Relaxed point defects in ScInO3 (R-3)

Each is one defect in a periodic cell, named by the atoms that it adds and removes. Nearby atoms may have rearranged, and its site needn't be the most stable one. Unless it was free, the lattice is the bulk crystal's, which may come from another functional.

Mg in place of one Sc atom (In12MgO36Sc11, charge +1), loosely relaxed in r2SCAN:
60
Lattice="-2.7092 7.8207 -4.8025 -5.4183 6.2565 4.8025 5.4183 6.2565 4.8025" pbc="T T T"
O -3.864 9.375 -3.608
Mg -2.958 7.871 -2.726
Sc -0.055 9.374 -2.002
O -1.508 6.548 -1.744
O -4.621 11.11 -1.267
O -1.933 9.212 -1.211
O 0.736 11.083 -1.233
In -2.701 10.977 -0.364
In 0.132 6.277 -0.301
In -5.412 12.418 0.333
In -0.039 3.124 0.378
In -2.751 7.923 0.353
In -0.005 12.542 0.365
O -6.516 10.805 1.143
O -0.864 4.936 1.175
O -3.748 6.235 1.166
O -0.815 7.682 1.203
O 1.863 9.578 1.226
O -1.095 10.927 1.219
O -3.498 12.389 1.23
O 1.916 12.371 1.201
O -0.871 14.278 1.218
O -3.93 15.554 1.207
O 1.648 6.255 1.274
O -3.572 9.621 1.257
O -6.398 13.637 1.912
Sc -2.723 4.699 2.074
Sc 2.697 4.67 2.094
Sc -5.425 9.388 2.128
Sc -0.006 9.407 2.088
Sc -2.727 14.105 2.103
Sc 2.692 10.946 2.571
Sc -0.015 6.27 2.728
Sc -2.709 10.999 2.692
Sc 0.002 15.64 2.698
O 1.081 4.744 3.549
O -1.881 15.496 3.543
O -1.91 6.091 3.639
O 3.537 6.069 3.551
O -4.636 7.927 3.621
O 0.743 7.971 3.588
O -1.586 9.495 3.569
O 3.787 9.467 3.561
O -4.546 10.75 3.622
O 0.885 10.763 3.563
O -1.931 12.685 3.584
O 1.107 14.08 3.583
O -4.281 14.17 3.64
In 2.703 7.837 4.431
In -2.676 7.923 4.351
In 0.009 12.489 4.432
In -2.737 17.235 4.4
In -0.007 9.367 5.17
In -2.652 14.114 5.17
O -3.525 9.119 6.043
O 1.899 9.254 6.046
O -0.838 11.112 6.037
O -0.738 13.926 6.042
Sc -0.021 12.513 7.504
O 1.109 11.026 8.398

Mg in place of one Sc atom (In12MgO36Sc11, charge +3), loosely relaxed in r2SCAN:
60
Lattice="-2.7092 7.8207 -4.8025 -5.4183 6.2565 4.8025 5.4183 6.2565 4.8025" pbc="T T T"
Mg -2.42 7.835 -2.409
Sc 0.021 9.419 -2.037
O -4.656 10.994 -1.251
O -1.918 6.333 -1.204
O -1.814 9.201 -1.132
O 0.828 11.19 -1.127
In 0.011 6.261 -0.356
In -2.734 10.92 -0.349
In 0.073 3.127 0.296
In -0.12 12.554 0.285
In -2.715 7.78 0.403
In -5.437 12.51 0.39
O 1.83 13.775 0.846
O 1.622 15.19 1.095
O -0.835 4.782 1.235
O 1.597 6.219 1.227
O -0.78 7.631 1.236
O -3.537 9.547 1.236
O 1.894 9.662 1.233
O -3.5 12.328 1.223
O -0.91 14.259 1.192
O -3.81 6.182 1.273
O -6.61 10.954 1.262
O -1.068 10.955 1.256
O -6.146 14.265 1.326
O -3.779 15.651 1.291
Sc -2.706 4.628 2.128
Sc -5.388 9.373 2.057
Sc -0.007 9.395 2.081
Sc -2.755 14.037 2.093
Sc -0.034 6.228 2.71
Sc -2.691 10.94 2.725
Sc -0.008 15.519 2.721
Sc 2.793 10.826 2.863
O 3.434 6.136 3.426
O 1.074 4.688 3.539
O 0.723 7.969 3.543
O -1.883 6.021 3.593
O -4.616 7.967 3.586
O 3.85 9.336 3.637
O -1.61 9.404 3.579
O -4.59 10.774 3.553
O 0.871 10.767 3.563
O -1.936 12.648 3.597
O 1.159 14.042 3.569
O -4.299 14.145 3.633
O -1.821 15.379 3.588
O -1.634 18.768 3.619
In 2.598 7.807 4.385
In -2.64 17.101 4.381
In -2.672 7.788 4.484
In 0.003 12.491 4.458
In 0.01 9.385 5.157
In -2.696 14.065 5.194
O 1.998 9.164 6.011
O -0.819 11.117 6.039
O -0.761 13.93 6.036
O -3.498 9.209 6.059
Sc -2.715 10.942 6.841
Sc 0.004 12.495 7.535

Mg in place of one Sc atom (In12MgO36Sc11, charge +2, atomic moments summing to 0.9 μB), loosely relaxed in r2SCAN:
60
Lattice="-2.7092 7.8207 -4.8025 -5.4183 6.2565 4.8025 5.4183 6.2565 4.8025" pbc="T T T"
O -3.861 9.377 -3.602
Mg -2.948 7.877 -2.718
Sc -0.047 9.369 -2.005
O -1.511 6.544 -1.734
O -4.623 11.107 -1.266
O -1.936 9.214 -1.22
O 0.744 11.083 -1.231
In -2.706 10.974 -0.366
In 0.135 6.274 -0.302
In -5.409 12.419 0.338
In -0.027 3.124 0.372
In -2.743 7.917 0.354
In -0.013 12.537 0.353
O -6.516 10.805 1.144
O -0.86 4.928 1.174
O -3.746 6.234 1.171
O -0.808 7.677 1.197
O 1.874 9.578 1.224
O -1.091 10.923 1.212
O -3.493 12.385 1.227
O 1.91 12.376 1.208
O -0.858 14.275 1.217
O -3.933 15.551 1.204
O 1.65 6.251 1.274
O -3.563 9.616 1.255
O -6.4 13.629 1.919
Sc -2.716 4.696 2.076
Sc 2.702 4.662 2.083
Sc -5.413 9.379 2.119
Sc 0.002 9.399 2.081
Sc -2.731 14.103 2.097
Sc 2.713 10.931 2.582
Sc -0.013 6.265 2.729
Sc -2.703 10.993 2.69
Sc 0.003 15.64 2.713
O 1.087 4.737 3.548
O -1.882 15.489 3.542
O -1.91 6.084 3.635
O 3.538 6.071 3.556
O -4.635 7.93 3.62
O 0.748 7.972 3.586
O -1.576 9.491 3.566
O 3.793 9.457 3.565
O -4.545 10.75 3.617
O 0.893 10.769 3.555
O -1.919 12.687 3.576
O 1.113 14.076 3.585
O -4.273 14.162 3.636
In -2.675 7.919 4.342
In 2.699 7.838 4.432
In 0.013 12.488 4.439
In -2.73 17.224 4.397
In -0.013 9.362 5.171
In -2.649 14.108 5.173
O -3.52 9.114 6.042
O 1.894 9.245 6.048
O -0.83 11.111 6.037
O -0.738 13.92 6.042
Sc -0.01 12.512 7.508
O 1.108 11.022 8.413

Mg in place of one Sc atom (In26MgO78Sc25, charge -1), relaxed in r2SCAN:
130
Lattice="-2.7092 10.949 4.8025 10.8367 -3.1283 4.8025 8.1275 7.8207 -4.8025" pbc="T T T"
Mg 8.129 7.821 -2.718
Sc 8.127 4.752 -2.111
Sc 5.469 9.357 -2.11
Sc 10.786 9.356 -2.109
O 3.796 3.156 -1.232
O 6.257 4.506 -1.226
O 11.688 4.51 -1.224
O 3.478 6.393 -1.223
O 8.924 6.409 -1.23
O 14.333 6.404 -1.232
O 6.502 7.838 -1.226
O 11.933 7.86 -1.225
O 8.953 9.219 -1.228
O 6.19 11.099 -1.225
O 9.214 12.562 -1.224
O 6.252 13.905 -1.232
In 5.422 6.259 -0.36
In 10.831 6.26 -0.361
In 8.127 10.945 -0.36
In 2.7 1.554 -0.347
In 16.269 6.255 -0.347
In 5.412 15.656 -0.348
In 8.126 7.822 0.29
In 5.412 3.128 0.352
In 10.838 3.132 0.352
In 2.71 7.819 0.352
In 13.549 7.817 0.352
In 5.42 12.52 0.352
In 10.833 12.514 0.352
O 1.864 0.198 1.213
O 4.332 1.532 1.227
O 9.745 1.53 1.221
O 1.932 2.999 1.219
O 7.348 2.99 1.223
O 12.767 2.983 1.23
O 4.575 4.875 1.226
O 9.998 4.87 1.234
O 15.4 4.867 1.22
O 1.617 6.222 1.23
O 7.039 6.225 1.234
O 12.454 6.219 1.226
O 17.862 6.208 1.213
O 4.634 7.677 1.236
O 10.053 7.678 1.233
O 15.472 7.679 1.226
O 1.869 9.567 1.221
O 7.289 9.562 1.234
O 12.701 9.563 1.224
O 4.332 10.912 1.224
O 9.748 10.919 1.235
O 7.352 12.371 1.226
O 12.767 12.368 1.221
O 4.577 14.254 1.226
O 9.997 14.259 1.23
O 7.049 15.598 1.22
O 4.656 17.059 1.213
Sc 5.412 0.007 2.094
Sc 2.707 4.688 2.098
Sc 8.126 4.699 2.09
Sc 13.55 4.694 2.098
Sc 5.423 9.383 2.091
Sc 10.831 9.382 2.091
Sc 16.252 9.378 2.095
Sc 2.716 14.08 2.094
Sc 8.124 14.082 2.098
Sc 8.125 1.566 2.699
Sc 13.545 1.558 2.707
Sc -0.006 6.261 2.707
Sc 5.418 6.259 2.702
Sc 10.835 6.257 2.701
Sc 8.128 10.949 2.702
Sc 13.545 10.948 2.699
Sc 2.71 10.95 2.7
Sc 10.842 15.646 2.707
O 11.614 -1.416 3.556
O 9.215 0.044 3.562
O 6.262 1.386 3.572
O 11.678 1.377 3.577
O 3.473 3.267 3.573
O 8.906 3.272 3.572
O 6.505 4.727 3.572
O 11.924 4.729 3.577
O 3.55 6.079 3.578
O 8.969 6.074 3.578
O 14.399 6.068 3.573
O 0.771 7.968 3.577
O 6.192 7.966 3.578
O 11.617 7.964 3.572
O -1.616 9.42 3.555
O 3.797 9.422 3.573
O 9.219 9.425 3.578
O 14.633 9.424 3.572
O 0.847 10.768 3.562
O 6.259 10.773 3.573
O 11.678 10.771 3.573
O 3.486 12.655 3.572
O 8.906 12.657 3.578
O 14.318 12.653 3.562
O 6.51 14.13 3.573
O 11.932 14.119 3.577
O 14.382 15.46 3.555
In 5.405 3.124 4.436
In 10.838 3.119 4.448
In 2.699 7.825 4.448
In 8.127 7.821 4.443
In 13.556 7.812 4.436
In 5.42 12.528 4.436
In 10.844 12.521 4.448
In 10.827 -0.028 5.173
In 8.125 4.688 5.155
In -0.021 9.408 5.173
In 5.414 9.391 5.155
In 10.842 9.387 5.155
In 13.575 14.085 5.174
O 9.993 1.744 6.03
O 7.033 3.086 6.02
O 10.059 4.548 6.023
O 7.284 6.436 6.022
O 4.326 7.785 6.024
O 9.748 7.785 6.022
O 1.931 9.244 6.029
O 7.349 9.244 6.022
O 12.776 9.241 6.019
O 4.573 11.138 6.02
O 9.996 11.132 6.023
O 12.456 12.477 6.03
Sc 5.417 6.257 6.9
Sc 10.837 6.257 6.899
Sc 8.127 10.951 6.9
Sc 8.127 7.822 7.51
